Computed properties of CaCu3Ge (P4mm)

CaCu3Ge was built from CaPd3Ge (P4mm; itself a constructed crystal) by replacing Pd by Cu.

Method
The DFT code relaxed the cell in r2SCAN, with the DFT code's soft PAW datasets, plane waves to 500 eV, Gaussian smearing of 0.1 eV. A copy was also relaxed with the hybrid HSE06.

Computing times, on virtual CPUs of a shared AMD EPYC server
Method | k-points | One run
r2SCAN | 10×10×7 | 62 s on 1 CPU
HSE06 | 8×8×6 | 82 s on 4 CPUs
One run is the wall time to compute the 5-atom cell from scratch, at fixed geometry with those k-points, plus any analysis of its bands, orbitals and charges, which differs between methods.

A machine-learned potential finds that this structure, once disturbed, distorts and gains at least 9 meV per atom. The plasma energy is the unscreened one, from the bands' slopes on the Fermi surface, which was sampled on a fine grid of its own, and not on the k-mesh. It is not the plasmon's energy, which is shifted by transitions between bands. Among metals that have been measured, Drude fits to optical data mostly come within 10% of such values for simple and noble metals. They are up to about 40% lower for transition metals and their compounds, and lower still for strongly correlated ones. The mean over directions is a root mean square. The product ρλ of resistivity and mean free path follows from the Fermi surface alone, which was sampled on a fine grid of its own, and not on the k-mesh. It assumes one mean free path λ for all electrons, and gives neither ρ nor λ by itself. The smaller it is, the less resistivity a thin film's or wire's surfaces add. As a guide to real films it is rough: among metals that have been measured, fits to resistivity against thickness match it for some, and are larger for most, at times tenfold. The mean over directions is a harmonic one, and can be far from the value in any one direction: here the values in the basal plane and along c differ by a factor of up to 1.7. HSE06 tends to make a metal's bands too wide and its moments too large, so a GGA is often nearer to measurement.

Structure
The crystal is tetragonal (P4mm). Its primitive cell in POSCAR format:
CaCu3Ge
1.0
4.1815 0 0
0 4.1815 0
0 0 4.8378
Ca Ge Cu
1 1 3
Direct
0 0 0.9588
0.5 0.5 0.7107
0.5 0.5 0.193
0.5 0 0.459
0 0.5 0.459

Properties
Method | Formation energy (eV/atom) | Volume per atom (Å³) | Drude plasma energy (mean over directions), in eV | Resistivity times mean free path, ρλ (mean over directions), in 10⁻¹⁶ Ω m²
r2SCAN | −0.208 | 16.92 | 6.31 | 10.4
HSE06 | −0.214 | 17.68 | n/a | n/a

It has no band gap in r2SCAN. It has none in HSE06 either.

Stability
At 0 K, PBEsol in a DFT program finds no imaginary vibration at the zone centre, though the machine-learned potential PET-OMat-S finds it unstable, with imaginary vibration in a supercell of 40 atoms (down to 60i cm⁻¹).